Relaxed structures: P21/m ZrTe3(10-1) on Fm-3m Cu(111)

2 cells of ZrTe3(10-1) on 15 of Cu(111), with [010] along [10-1]; the film is strained by −1.5% and −4.7% in the plane and +1.3% along its normal. The learned potential PET-MAD placed the film on the substrate, for up to three pairs of terminations. DFT then relaxed up to 6 Å on each side of the interface, with the rest of the substrate held and the rest of the film rigid, and the same atoms of each slab alone.

The interface (90 Cu, 36 Te and 12 Zr atoms), relaxed in r2SCAN+rVV10:
138
Lattice="-7.5718 0 0 3.7859 -10.929 0 0 0 40.32" pbc="T T F"
Cu -2.523 -10.205 6.979
Cu 0.001 -10.205 6.979
Cu 2.524 -10.205 6.979
Cu -3.785 -8.019 6.979
Cu -1.261 -8.019 6.979
Cu 1.262 -8.019 6.979
Cu -5.047 -5.834 6.979
Cu -2.523 -5.834 6.979
Cu 0.001 -5.834 6.979
Cu -3.785 -3.648 6.979
Cu -1.261 -3.648 6.979
Cu 1.262 -3.648 6.979
Cu -5.047 -1.462 6.979
Cu -2.523 -1.462 6.979
Cu 0.001 -1.462 6.979
Cu -3.786 -9.477 9.006
Cu -1.262 -9.477 9.006
Cu 1.262 -9.477 9.006
Cu -2.524 -7.291 9.006
Cu 0 -7.291 9.006
Cu 2.524 -7.291 9.006
Cu -3.786 -5.106 9.006
Cu -1.262 -5.106 9.006
Cu 1.262 -5.106 9.006
Cu -5.048 -2.92 9.006
Cu -2.524 -2.92 9.006
Cu 0 -2.92 9.006
Cu -6.31 -0.734 9.006
Cu -3.786 -0.734 9.006
Cu -1.262 -0.734 9.006
Cu -3.781 -10.927 11.039
Cu -1.257 -10.927 11.039
Cu 1.267 -10.927 11.039
Cu -2.519 -8.741 11.039
Cu 0.005 -8.741 11.039
Cu 2.529 -8.741 11.039
Cu -3.781 -6.555 11.039
Cu -1.257 -6.555 11.039
Cu 1.267 -6.555 11.039
Cu -5.043 -4.369 11.039
Cu -2.519 -4.369 11.039
Cu 0.005 -4.369 11.039
Cu -6.305 -2.184 11.039
Cu -3.781 -2.184 11.039
Cu -1.257 -2.184 11.039
Cu -2.527 -10.197 13.085
Cu 0.003 -10.207 13.095
Cu 2.531 -10.199 13.088
Cu -3.782 -8.012 13.093
Cu -1.26 -8.018 13.094
Cu 1.267 -8.02 13.097
Cu -5.042 -5.839 13.112
Cu -2.522 -5.838 13.114
Cu 0.004 -5.839 13.087
Cu -6.304 -3.658 13.084
Cu -3.782 -3.672 13.09
Cu -1.261 -3.661 13.085
Cu -5.048 -1.474 13.067
Cu -2.516 -1.476 13.069
Cu 0 -1.461 13.069
Cu -1.248 -9.481 15.147
Cu 0.015 -7.314 15.143
Cu -5.02 -2.956 15.117
Cu -2.518 -2.962 15.121
Cu 0.011 -2.938 15.099
Cu -3.769 -0.778 15.116
Cu -6.288 -0.742 15.099
Cu -1.26 -0.745 15.111
Cu -3.769 -9.461 15.152
Cu 1.279 -9.482 15.158
Cu -5.019 -7.306 15.173
Cu -2.513 -7.306 15.172
Cu -3.768 -5.149 15.216
Cu -1.23 -5.117 15.171
Cu 1.269 -5.11 15.164
Cu -6.285 -2.191 17.066
Cu -1.253 -2.199 17.087
Cu -7.559 -0.027 17.096
Cu -5.032 -0.038 17.126
Cu -2.506 -8.775 17.231
Cu 0.015 -8.783 17.219
Cu 2.547 -8.776 17.241
Cu -1.212 -6.568 17.177
Cu 1.262 -6.57 17.155
Cu -5.011 -4.426 17.232
Cu -2.51 -4.433 17.236
Cu -3.763 -2.229 17.184
Cu -2.51 -0.037 17.154
Cu -3.768 -6.586 17.348
Cu 0.024 -4.371 17.267
Te -0.073 -10.455 19.406
Te -5.785 -3.167 19.382
Te -1.948 -3.13 19.404
Te -3.862 -10.476 19.543
Te -2.006 -7.284 19.498
Te 1.862 -7.291 19.51
Zr -3.854 -5.189 20.337
Zr -0.08 -5.246 20.33
Zr -1.958 -9.612 21.64
Zr 1.821 -9.611 21.641
Te -3.851 -0.809 22.249
Te -5.753 -4.292 22.323
Te -1.955 -4.294 22.328
Te -0.065 -0.813 22.257
Te -3.856 -7.539 22.529
Te -0.073 -7.532 22.505
Te -1.958 -9.668 24.767
Te 1.828 -9.668 24.767
Te -1.958 -5.499 25.049
Te 1.828 -5.499 25.049
Te -3.85 -1.976 25.034
Te -0.064 -1.976 25.034
Zr -3.851 -7.623 25.687
Zr -0.065 -7.623 25.687
Zr -5.743 -0.946 27.03
Zr -1.957 -0.946 27.03
Te -1.96 -6.593 27.681
Te 1.826 -6.593 27.681
Te -3.851 -3.069 27.669
Te -0.065 -3.069 27.669
Te -3.85 -9.829 27.949
Te -0.064 -9.829 27.949
Te -5.742 -1.064 30.112
Te -1.956 -1.064 30.112
Te -3.846 -4.386 30.54
Te -0.06 -4.386 30.54
Te -1.954 -7.818 30.575
Te 1.832 -7.818 30.575
Zr -3.849 -9.988 31.104
Zr -0.063 -9.988 31.104
Zr -5.74 -3.053 32.328
Zr -1.954 -3.053 32.328
Te -1.956 -9.03 33.102
Te 1.83 -9.03 33.102
Te -3.847 -5.054 33.326
Te -0.061 -5.054 33.326
Te -3.845 -1.15 33.421
Te -0.059 -1.15 33.421

The strained slab of P21/m ZrTe3(10-1) alone (36 Te and 12 Zr atoms), relaxed in r2SCAN+rVV10:
48
Lattice="-7.5718 0 0 3.7859 -10.929 0 0 0 28" pbc="T T F"
Te -1.964 -7.365 6.872
Te 1.821 -7.365 6.872
Te -5.748 -3.432 7.027
Te -1.962 -3.432 7.027
Te -3.857 -10.405 7.24
Te -0.071 -10.405 7.24
Zr -3.854 -5.488 7.984
Zr -0.068 -5.488 7.984
Zr -1.963 -9.43 9.248
Zr 1.823 -9.43 9.248
Te -5.749 -4.083 9.723
Te -1.963 -4.082 9.723
Te -3.855 -0.67 9.74
Te -0.069 -0.67 9.74
Te -3.859 -7.432 10.224
Te -0.073 -7.432 10.224
Te -1.964 -9.642 12.408
Te 1.822 -9.642 12.408
Te -1.964 -5.473 12.69
Te 1.821 -5.473 12.69
Te -3.856 -1.951 12.675
Te -0.07 -1.951 12.675
Zr -3.857 -7.597 13.328
Zr -0.071 -7.597 13.328
Zr -5.749 -0.92 14.671
Zr -1.964 -0.92 14.671
Te -1.966 -6.567 15.322
Te 1.819 -6.567 15.322
Te -3.857 -3.044 15.31
Te -0.071 -3.044 15.31
Te -3.856 -9.804 15.59
Te -0.07 -9.804 15.59
Te -5.748 -1.039 17.753
Te -1.962 -1.039 17.753
Te -1.96 -7.792 18.216
Te 1.826 -7.792 18.216
Te -3.852 -4.361 18.181
Te -0.066 -4.361 18.181
Zr -3.855 -9.963 18.745
Zr -0.069 -9.963 18.745
Zr -5.746 -3.028 19.968
Zr -1.96 -3.028 19.968
Te -1.962 -9.005 20.743
Te 1.824 -9.005 20.743
Te -3.853 -5.029 20.967
Te -0.068 -5.029 20.967
Te -3.851 -1.124 21.062
Te -0.065 -1.124 21.062
